Relaxed surfaces of NpAs (R-3m)

Miller indices refer to the conventional cell with roughly a = 4.2 Å, c = 10.2 Å. A slab's termination, or an adsorbate's site, needn't be the most stable one. Unless it was free, the lattice is the bulk crystal's, which may come from another functional.

A (01-12) slab (3 As and 3 Np atoms, net moment 12 μB), relaxed in RPBE:
6
Lattice="4.139 0 0 0 4.2276 0 0 0 21.2137" pbc="T T F"
As 2.248 2.114 7.584
Np 0.179 0 7.751
As 0.179 0 10.607
Np 2.249 2.114 10.607
Np 0.18 0 13.463
As 2.249 2.114 13.629

A (01-12) slab with H added as an adsorbate (6 As, 1 H and 6 Np atoms, net moment 22.9 μB), relaxed in RPBE with the first 8 atoms held:
13
Lattice="4.139 4.2276 0 -4.139 4.2276 0 0 0 21.2137" pbc="T T F"
As -1.891 2.114 6.334
As -1.891 6.341 6.334
Np -3.96 4.228 6.501
Np 0.179 4.228 6.501
Np -1.89 2.114 9.357
As -3.96 4.228 9.357
As 0.179 4.228 9.357
Np -1.89 6.341 9.357
As -1.89 2.114 12.288
Np -3.96 4.228 12.254
As -1.89 6.341 12.288
Np 0.179 4.228 12.391
H 0.179 4.228 14.416

A (01-12) slab with CO added as an adsorbate (6 As, 1 C, 6 Np and 1 O atoms, net moment 8 μB), relaxed in RPBE with the first 8 atoms held:
14
Lattice="4.139 4.2276 0 -4.139 4.2276 0 0 0 21.2137" pbc="T T F"
As -1.891 2.114 6.334
As -1.891 6.341 6.334
Np -3.96 4.228 6.501
Np 0.179 4.228 6.501
Np -1.89 2.114 9.357
As -3.96 4.228 9.357
As 0.179 4.228 9.357
Np -1.89 6.341 9.357
Np 0.172 4.237 12.249
Np -3.929 4.228 12.32
As -1.879 2.101 12.362
As -1.887 6.365 12.369
C -3.018 4.142 14.642
O -2.582 4.102 15.711

A (01-12) slab with CO added as an adsorbate (6 As, 1 C, 6 Np and 1 O atoms, net moment 23.8 μB), relaxed in RPBE with the first 8 atoms held:
14
Lattice="4.139 4.2276 0 -4.139 4.2276 0 0 0 21.2137" pbc="T T F"
As -1.891 2.114 6.334
As -1.891 6.341 6.334
Np -3.96 4.228 6.501
Np 0.179 4.228 6.501
Np -1.89 2.114 9.357
As -3.96 4.228 9.357
As 0.179 4.228 9.357
Np -1.89 6.341 9.357
As -1.887 2.214 12.298
Np -4.036 4.224 12.314
Np 0.296 4.235 12.329
As -1.897 6.245 12.296
C 1.969 4.235 14.112
O 2.917 4.223 14.826
